Relaxed structures from a DFT study of C on N's site next to O on N's site in Si2N2O (Cmc21)

They can include metastable forms, forms that only their symmetry keeps from distorting, and reference structures, such as a clean host or a free molecule. Many lattices were held, and may come from another functional. Learned potentials proposed many of the starting structures, and made any amorphous part.

A supercell with the defect (1 C, 30 N, 17 O and 32 Si atoms, charge +1, net moment 1 μB), relaxed in r2SCAN:
80
Lattice="8.8847 5.501 0 4.4423 -8.2515 4.8559 4.4423 2.7505 -9.7118" pbc="T T T"
Si 7.327 -0.848 -7.31
Si 6.021 1.877 -7.311
Si 11.77 1.91 -7.283
Si 10.479 4.656 -7.278
O 4.464 1.723 -6.966
O 8.889 4.312 -7.005
N 6.973 0.685 -6.563
O 6.42 3.465 -6.565
N 10.832 0.679 -6.529
N 11.401 3.421 -6.528
N 15.265 3.436 -6.544
N 10.857 6.169 -6.534
Si 6.011 -1.937 -4.868
Si 11.765 -1.905 -4.866
Si 7.354 0.773 -4.882
Si 10.475 0.832 -4.858
Si 16.195 0.826 -4.857
Si 11.767 3.581 -4.854
Si 5.961 3.664 -4.853
Si 10.487 6.335 -4.86
O 8.878 -4.325 -4.582
O 13.333 -1.595 -4.573
O 8.9 1.159 -4.609
O 13.335 3.928 -4.609
N 11.387 -3.431 -4.108
N 6.973 -0.721 -4.118
N 10.827 -0.683 -4.103
N 15.861 -0.697 -4.101
N 15.237 2.048 -4.116
C 6.339 2.071 -4.136
N 11.39 2.074 -4.101
N 10.832 4.824 -4.106
Si 11.817 -3.515 -2.473
Si 5.978 -3.575 -2.441
Si 7.312 -0.84 -2.429
Si 10.439 -0.823 -2.435
Si 16.189 -0.812 -2.425
Si 5.992 1.907 -2.361
Si 11.737 1.93 -2.426
Si 10.446 4.675 -2.438
O 8.882 -1.181 -2.174
O 13.3 1.6 -2.165
O 8.878 4.322 -2.198
O 4.423 1.562 -2.114
N 6.879 -4.826 -1.685
N 6.368 -2.071 -1.682
N 11.376 -2.08 -1.673
N 1.909 0.694 -1.684
N 6.953 0.668 -1.657
N 10.808 0.682 -1.679
N 6.374 3.438 -1.654
N 11.373 3.444 -1.673
Si 7.274 -4.651 -0.03
Si 2.882 -1.916 -0.011
Si 6.008 -1.915 -0.005
Si 11.783 -1.895 -0.002
Si 1.553 0.841 -0.015
Si 7.323 0.814 0.014
Si 10.451 0.832 -0.005
Si 6.02 3.574 0.021
O 8.852 -4.211 0.056
O 13.354 -1.572 0.225
O 4.441 -1.563 0.252
O 8.888 1.168 0.273
N 6.99 -6.173 0.745
N 11.398 -3.421 0.737
N 10.835 -0.679 0.748
N 11.396 2.071 0.737
N 6.359 -3.432 0.752
N 1.946 -0.662 0.761
N 6.957 -0.697 0.758
N 6.374 2.052 0.759
Si 7.311 -6.328 2.432
Si 6.013 -3.577 2.429
Si 11.753 -3.586 2.436
Si 10.461 -0.831 2.423
O 4.446 -3.921 2.69
O 8.897 -1.178 2.677
N 6.958 -4.811 3.177
N 11.4 -2.069 3.175

A supercell with the defect (1 C, 30 N, 17 O and 32 Si atoms, charge +1, net moment 1 μB), relaxed in HSE06:
80
Lattice="8.8847 5.501 0 4.4423 -8.2515 4.8559 4.4423 2.7505 -9.7118" pbc="T T T"
Si 7.324 -0.846 -7.309
Si 6.023 1.879 -7.31
Si 11.766 1.913 -7.281
Si 10.48 4.659 -7.276
O 4.464 1.736 -6.98
O 8.888 4.33 -7.017
N 6.961 0.682 -6.558
O 6.43 3.462 -6.561
N 10.845 0.674 -6.523
N 11.387 3.419 -6.522
N 15.276 3.433 -6.539
N 10.868 6.167 -6.529
Si 6.014 -1.939 -4.866
Si 11.763 -1.908 -4.864
Si 7.354 0.768 -4.882
Si 10.478 0.829 -4.856
Si 16.193 0.824 -4.856
Si 11.764 3.579 -4.853
Si 5.964 3.665 -4.854
Si 10.489 6.333 -4.858
O 8.879 -4.346 -4.595
O 13.332 -1.615 -4.584
O 8.902 1.14 -4.62
O 13.335 3.907 -4.619
N 6.366 -3.449 -4.11
N 11.374 -3.428 -4.103
N 6.961 -0.717 -4.113
N 10.84 -0.68 -4.097
N 15.848 -0.692 -4.096
C 6.353 2.075 -4.132
N 11.377 2.078 -4.096
N 10.845 4.828 -4.101
Si 11.813 -3.513 -2.471
Si 5.982 -3.573 -2.439
Si 7.308 -0.837 -2.427
Si 10.442 -0.821 -2.433
Si 16.188 -0.81 -2.423
Si 5.994 1.91 -2.358
Si 11.735 1.931 -2.424
Si 10.449 4.677 -2.437
O 8.881 -1.161 -2.185
O 13.301 1.618 -2.178
O 8.878 4.343 -2.211
O 4.423 1.585 -2.127
N 6.871 -4.829 -1.679
N 6.381 -2.075 -1.676
N 11.364 -2.084 -1.667
N 1.923 0.69 -1.68
N 6.94 0.665 -1.651
N 10.821 0.678 -1.674
N 11.361 3.44 -1.668
N 6.387 3.435 -1.65
Si 7.272 -4.653 -0.028
Si 2.879 -1.919 -0.009
Si 6.01 -1.918 -0.003
Si 11.781 -1.895 0
Si 1.556 0.838 -0.014
Si 7.32 0.812 0.016
Si 10.453 0.83 -0.004
Si 6.023 3.573 0.022
O 8.853 -4.232 0.051
O 4.441 -1.585 0.242
O 13.354 -1.591 0.214
O 8.887 1.147 0.262
N 6.978 -6.169 0.749
N 11.388 -3.416 0.741
N 11.381 2.076 0.742
N 6.372 -3.428 0.758
N 1.959 -0.658 0.766
N 6.942 -0.692 0.764
N 10.847 -0.674 0.753
N 6.387 2.057 0.764
Si 7.308 -6.325 2.433
Si 6.015 -3.574 2.43
Si 11.751 -3.582 2.436
Si 10.462 -0.828 2.424
O 4.446 -3.901 2.676
O 8.895 -1.157 2.665
N 6.943 -4.815 3.183
N 11.387 -2.072 3.18

A supercell with the defect (1 C, 30 N, 17 O and 32 Si atoms, charge +1, net moment 1 μB), relaxed in PBEsol:
80
Lattice="8.8847 5.501 0 4.4423 -8.2515 4.8559 4.4423 2.7505 -9.7118" pbc="T T T"
Si 7.333 -0.855 -7.312
Si 6.021 1.874 -7.311
Si 11.776 1.903 -7.286
Si 10.476 4.649 -7.281
O 8.891 4.277 -6.987
O 4.466 1.695 -6.94
N 6.995 0.687 -6.572
N 15.246 3.439 -6.553
O 6.411 3.467 -6.575
N 10.812 0.682 -6.538
N 11.421 3.423 -6.537
N 10.843 6.171 -6.543
Si 6.005 -1.932 -4.871
Si 11.77 -1.899 -4.869
Si 7.357 0.782 -4.882
Si 10.469 0.839 -4.86
Si 16.199 0.831 -4.859
Si 11.772 3.588 -4.856
Si 5.957 3.667 -4.857
Si 10.485 6.342 -4.863
O 8.876 -4.288 -4.557
O 8.899 1.195 -4.585
O 13.335 3.967 -4.586
O 13.332 -1.559 -4.546
N 11.403 -3.434 -4.12
N 6.991 -0.725 -4.127
N 10.809 -0.685 -4.112
N 15.881 -0.702 -4.112
N 15.215 2.044 -4.126
C 6.321 2.067 -4.145
N 11.408 2.072 -4.109
N 10.814 4.822 -4.115
Si 11.826 -3.521 -2.478
Si 5.969 -3.58 -2.444
Si 7.316 -0.847 -2.431
Si 10.433 -0.829 -2.438
Si 16.195 -0.818 -2.429
Si 5.986 1.9 -2.368
Si 11.739 1.925 -2.427
Si 10.438 4.67 -2.441
O 8.881 -1.222 -2.155
O 8.876 4.281 -2.178
O 4.422 1.519 -2.092
O 13.297 1.562 -2.141
N 6.894 -4.823 -1.695
N 6.348 -2.067 -1.691
N 11.391 -2.077 -1.681
N 1.887 0.699 -1.695
N 6.973 0.672 -1.667
N 10.787 0.685 -1.688
N 6.349 3.441 -1.664
N 11.39 3.449 -1.681
Si 7.279 -4.644 -0.034
Si 2.887 -1.909 -0.012
Si 6.003 -1.909 -0.007
Si 11.789 -1.889 -0.005
Si 1.545 0.848 -0.018
Si 7.33 0.821 0.011
Si 10.446 0.838 -0.007
Si 6.014 3.579 0.018
O 8.851 -4.165 0.065
O 13.356 -1.534 0.243
O 4.441 -1.525 0.276
O 8.888 1.205 0.297
N 7.011 -6.175 0.735
N 6.34 -3.434 0.744
N 11.415 -3.424 0.729
N 6.976 -0.7 0.748
N 10.818 -0.682 0.739
N 6.356 2.048 0.748
N 11.414 2.068 0.728
N 1.929 -0.663 0.752
Si 7.317 -6.334 2.429
Si 6.009 -3.583 2.426
Si 11.755 -3.595 2.433
Si 10.457 -0.838 2.421
O 4.447 -3.962 2.712
O 8.897 -1.219 2.698
N 6.98 -4.807 3.167
N 11.42 -2.067 3.166

A supercell with the defect (1 C, 30 N, 17 O and 32 Si atoms, charge +1, net moment 1 μB), relaxed in RPBE:
80
Lattice="8.8847 5.501 0 4.4423 -8.2515 4.8559 4.4423 2.7505 -9.7118" pbc="T T T"
Si 7.341 -0.867 -7.314
Si 6.016 1.858 -7.314
Si 11.781 1.894 -7.288
Si 10.47 4.64 -7.283
O 8.89 4.228 -6.973
O 4.466 1.634 -6.924
N 7.023 0.689 -6.58
N 15.22 3.443 -6.562
O 6.387 3.469 -6.581
N 10.815 6.176 -6.551
N 10.784 0.688 -6.548
N 11.447 3.428 -6.546
Si 6 -1.922 -4.872
Si 11.776 -1.887 -4.87
Si 7.364 0.791 -4.883
Si 10.461 0.85 -4.861
Si 16.205 0.84 -4.86
Si 11.78 3.598 -4.858
Si 5.952 3.676 -4.853
Si 10.477 6.352 -4.864
O 8.897 1.251 -4.568
O 13.336 4.019 -4.571
O 8.876 -4.238 -4.538
O 13.332 -1.506 -4.53
C 6.296 2.062 -4.152
N 11.428 -3.436 -4.129
N 7.019 -0.731 -4.136
N 10.781 -0.688 -4.122
N 15.906 -0.706 -4.122
N 15.189 2.039 -4.135
N 11.435 2.068 -4.119
N 10.788 4.818 -4.124
Si 11.834 -3.528 -2.479
Si 5.963 -3.59 -2.446
Si 7.322 -0.856 -2.433
Si 10.426 -0.837 -2.439
Si 16.201 -0.827 -2.43
Si 5.977 1.889 -2.369
Si 11.747 1.915 -2.429
Si 10.432 4.661 -2.442
O 8.877 4.229 -2.161
O 8.881 -1.271 -2.137
O 4.42 1.468 -2.079
O 13.298 1.508 -2.126
N 6.925 -4.817 -1.704
N 6.321 -2.062 -1.7
N 11.418 -2.07 -1.691
N 1.86 0.704 -1.703
N 6.998 0.677 -1.677
N 10.76 0.691 -1.698
N 6.322 3.445 -1.674
N 11.418 3.454 -1.691
Si 7.286 -4.635 -0.034
Si 2.894 -1.9 -0.014
Si 5.997 -1.899 -0.008
Si 11.794 -1.88 -0.005
Si 7.336 0.83 0.009
Si 10.439 0.848 -0.008
Si 1.539 0.858 -0.018
Si 6.008 3.588 0.017
O 8.851 -4.118 0.091
O 4.442 -1.474 0.292
O 13.354 -1.483 0.262
O 8.888 1.257 0.312
N 7.034 -6.179 0.728
N 6.314 -3.438 0.734
N 11.44 -3.429 0.721
N 1.903 -0.668 0.743
N 7.002 -0.704 0.738
N 10.791 -0.686 0.73
N 6.33 2.044 0.739
N 11.44 2.064 0.719
Si 7.322 -6.343 2.429
Si 6.003 -3.592 2.424
Si 11.762 -3.604 2.433
Si 10.45 -0.848 2.419
O 4.449 -4.016 2.726
O 8.897 -1.27 2.714
N 7.007 -4.801 3.157
N 11.446 -2.062 3.158
